Relaxed structures: Fm-3m Au(111) on R-3m NaInS2(10-14)

17 cells of Au(111) on 4 of NaInS2(10-14), with [2-31] along [1-210]; the film is strained by +0.2% and −3.5% in the plane and +2.2% along its normal. The learned potential PET-MAD placed the film on the substrate, for up to three pairs of terminations. DFT then relaxed up to 6 Å on each side of the interface, with the rest of the substrate held and the rest of the film rigid, and the same atoms of each slab alone.

The interface (Au85In28Na28S56), relaxed in r2SCAN+rVV10:
197
Lattice="7.6152 0 0 0 15.8037 0 0 0 43.2" pbc="T T F"
S 1.908 6.941 6.965
S 5.716 6.941 6.965
S 1.908 14.843 6.965
S 5.716 14.843 6.965
Na 0.003 4.764 7.125
Na 3.811 4.764 7.125
Na 0.003 12.666 7.125
Na 3.811 12.666 7.125
S 1.902 2.556 7.264
S 5.71 2.556 7.264
S 1.902 10.458 7.264
S 5.71 10.458 7.264
In 0.003 0.693 7.401
In 3.81 0.693 7.401
In 0.003 8.595 7.401
In 3.81 8.595 7.401
S 0 0.837 9.936
S 3.808 0.837 9.936
In 1.904 2.686 9.913
In 5.712 2.686 9.913
Na 1.904 6.601 9.874
Na 5.712 6.601 9.874
S 0 8.739 9.936
S 3.808 8.739 9.936
In 1.904 10.588 9.913
In 5.712 10.588 9.913
Na 1.904 14.502 9.874
Na 5.712 14.502 9.874
S 0 4.488 10.005
S 3.808 4.488 10.005
S 0 12.389 10.005
S 3.808 12.389 10.005
S 1.904 2.686 12.572
S 5.711 2.686 12.572
S 1.904 10.588 12.572
S 5.711 10.588 12.572
Na 0 0.563 12.671
Na 3.808 0.563 12.671
In 0 4.514 12.671
In 3.808 4.514 12.671
Na 0 8.465 12.671
Na 3.808 8.465 12.671
In 0 12.416 12.671
In 3.808 12.416 12.671
S 1.904 6.342 12.77
S 5.711 6.342 12.77
S 1.904 14.243 12.77
S 5.711 14.243 12.77
S 0 4.521 15.312
S 3.808 4.521 15.312
S 0 12.422 15.312
S 3.808 12.422 15.312
Na 1.904 2.398 15.411
Na 5.711 2.398 15.411
In 1.904 6.348 15.411
In 5.711 6.348 15.411
Na 1.904 10.299 15.411
Na 5.711 10.299 15.411
In 1.904 14.25 15.411
In 5.711 14.25 15.411
S 0 0.275 15.51
S 3.808 0.275 15.51
S 0 8.176 15.51
S 3.808 8.176 15.51
S 1.904 6.355 18.052
S 5.711 6.355 18.052
S 1.904 14.257 18.052
S 5.711 14.257 18.052
In 0 0.281 18.151
In 3.808 0.281 18.151
S 1.904 2.109 18.25
S 5.711 2.109 18.25
Na 0 4.232 18.151
Na 3.808 4.232 18.151
In 0 8.183 18.151
In 3.808 8.183 18.151
S 1.904 10.011 18.25
S 5.711 10.011 18.25
Na 0 12.134 18.151
Na 3.808 12.134 18.151
S 3.814 0.302 20.81
S 7.613 0.302 20.815
S 3.807 8.195 20.8
S 7.611 8.198 20.805
In 1.917 2.128 20.88
In 5.716 2.138 20.881
Na 1.908 6.083 20.897
Na 5.724 6.078 20.904
In 1.893 10.015 20.867
In 5.705 10.025 20.874
S 3.789 11.853 20.936
Na 1.894 13.984 20.912
Na 5.706 13.98 20.906
S 0.016 3.964 20.955
S 3.822 3.978 20.995
S 7.603 11.85 20.989
S 1.922 2.163 23.511
S 5.73 2.174 23.525
S 1.906 10.036 23.53
S 5.681 10.045 23.516
In 3.769 11.868 23.528
In 0.04 3.978 23.564
In 3.826 4.002 23.632
In 7.597 11.864 23.616
Na 3.817 0.02 23.698
Na 0.005 7.922 23.666
Na 3.812 7.904 23.651
Na 7.601 15.796 23.712
S 1.905 5.793 23.755
S 5.784 5.752 23.794
S 1.885 13.625 23.761
S 5.653 13.606 23.792
Au 6.399 5.842 26.38
Au 1.526 6.726 26.355
Au 1.996 9.51 26.383
Au 4.693 10.457 26.425
Au 5.162 13.272 26.393
Au 5.58 0.241 26.504
Au 0.635 1.151 26.522
Au 3.323 2.08 26.463
Au 5.998 3.011 26.466
Au 1.006 3.922 26.451
Au 3.719 4.82 26.48
Au 6.91 8.621 26.542
Au 7.419 11.406 26.463
Au 2.491 12.311 26.451
Au 0.235 14.197 26.547
Au 2.901 15.136 26.545
Au 4.205 7.673 26.591
Au 0.446 5.513 28.845
Au 2.267 0.85 28.948
Au 4.941 1.783 28.938
Au 0.004 2.718 28.931
Au 2.683 3.636 28.92
Au 5.392 4.573 28.896
Au 3.137 6.403 28.916
Au 5.857 7.337 28.934
Au 0.957 8.276 28.876
Au 3.616 9.236 28.927
Au 6.307 10.141 28.933
Au 1.39 11.055 28.904
Au 4.088 12.012 28.854
Au 6.757 12.922 28.909
Au 1.835 13.838 28.947
Au 4.523 14.774 28.917
Au 7.196 15.72 28.945
Au 3.896 0.509 31.318
Au 6.584 1.438 31.318
Au 1.656 2.368 31.318
Au 4.344 3.297 31.318
Au 7.032 4.227 31.318
Au 2.104 5.157 31.318
Au 4.792 6.086 31.318
Au 7.48 7.016 31.318
Au 2.552 7.946 31.318
Au 5.24 8.875 31.318
Au 0.312 9.805 31.318
Au 3 10.735 31.318
Au 5.688 11.664 31.318
Au 0.76 12.594 31.318
Au 3.448 13.523 31.318
Au 6.136 14.453 31.318
Au 1.208 15.383 31.318
Au 5.538 0.203 33.748
Au 0.61 1.132 33.748
Au 3.298 2.062 33.748
Au 5.986 2.992 33.748
Au 1.058 3.921 33.748
Au 3.746 4.851 33.748
Au 6.434 5.78 33.748
Au 1.506 6.71 33.748
Au 4.194 7.64 33.748
Au 6.882 8.569 33.748
Au 1.954 9.499 33.748
Au 4.642 10.429 33.748
Au 7.33 11.358 33.748
Au 2.402 12.288 33.748
Au 5.09 13.218 33.748
Au 0.163 14.147 33.748
Au 2.85 15.077 33.748
Au 2.251 0.817 36.24
Au 4.939 1.747 36.24
Au 0.011 2.677 36.24
Au 2.699 3.606 36.24
Au 5.387 4.536 36.24
Au 0.459 5.465 36.24
Au 3.147 6.395 36.24
Au 5.835 7.325 36.24
Au 0.907 8.254 36.24
Au 3.595 9.184 36.24
Au 6.283 10.114 36.24
Au 1.355 11.043 36.24
Au 4.043 11.973 36.24
Au 6.731 12.903 36.24
Au 1.803 13.832 36.24
Au 4.491 14.762 36.24
Au 7.179 15.691 36.24

The strained slab of Fm-3m Au(111) alone (Au85), relaxed in r2SCAN+rVV10:
85
Lattice="7.6152 0 0 0 15.8037 0 0 0 23.04" pbc="T T F"
Au 5.574 0.255 6.642
Au 0.645 1.184 6.642
Au 3.333 2.114 6.642
Au 6.02 3.044 6.641
Au 1.092 3.973 6.641
Au 3.78 4.903 6.641
Au 6.468 5.832 6.641
Au 1.54 6.762 6.641
Au 4.228 7.692 6.641
Au 6.916 8.621 6.641
Au 1.99 9.55 6.641
Au 4.678 10.48 6.641
Au 7.366 11.41 6.641
Au 2.439 12.339 6.642
Au 5.127 13.269 6.642
Au 0.199 14.199 6.642
Au 2.886 15.128 6.642
Au 2.273 0.852 9.111
Au 4.96 1.781 9.111
Au 0.033 2.711 9.111
Au 2.72 3.641 9.111
Au 5.409 4.57 9.111
Au 0.482 5.5 9.111
Au 3.17 6.43 9.111
Au 5.858 7.359 9.111
Au 0.93 8.288 9.111
Au 3.618 9.218 9.111
Au 6.306 10.148 9.111
Au 1.379 11.077 9.111
Au 4.067 12.007 9.111
Au 6.755 12.937 9.111
Au 1.827 13.866 9.111
Au 4.514 14.796 9.111
Au 7.201 15.726 9.111
Au 3.904 0.532 11.524
Au 6.592 1.462 11.524
Au 1.665 2.392 11.524
Au 4.352 3.321 11.524
Au 7.04 4.251 11.524
Au 2.112 5.18 11.524
Au 4.8 6.11 11.524
Au 7.488 7.04 11.524
Au 2.56 7.969 11.524
Au 5.248 8.899 11.524
Au 0.321 9.829 11.524
Au 3.008 10.758 11.524
Au 5.696 11.688 11.524
Au 0.769 12.617 11.524
Au 3.456 13.547 11.524
Au 6.144 14.477 11.524
Au 1.217 15.406 11.524
Au 5.546 0.226 13.953
Au 0.619 1.156 13.953
Au 3.306 2.086 13.953
Au 5.994 3.015 13.953
Au 1.067 3.945 13.953
Au 3.754 4.875 13.953
Au 6.442 5.804 13.953
Au 1.514 6.734 13.953
Au 4.202 7.663 13.953
Au 6.89 8.593 13.953
Au 1.962 9.523 13.953
Au 4.65 10.452 13.953
Au 7.338 11.382 13.953
Au 2.41 12.312 13.953
Au 5.098 13.241 13.953
Au 0.171 14.171 13.953
Au 2.858 15.101 13.953
Au 2.259 0.841 16.446
Au 4.947 1.771 16.446
Au 0.02 2.7 16.446
Au 2.707 3.63 16.446
Au 5.395 4.56 16.446
Au 0.468 5.489 16.446
Au 3.155 6.419 16.446
Au 5.843 7.348 16.446
Au 0.916 8.278 16.446
Au 3.603 9.208 16.446
Au 6.291 10.137 16.446
Au 1.363 11.067 16.446
Au 4.051 11.997 16.446
Au 6.739 12.926 16.446
Au 1.811 13.856 16.446
Au 4.499 14.786 16.446
Au 7.187 15.715 16.446
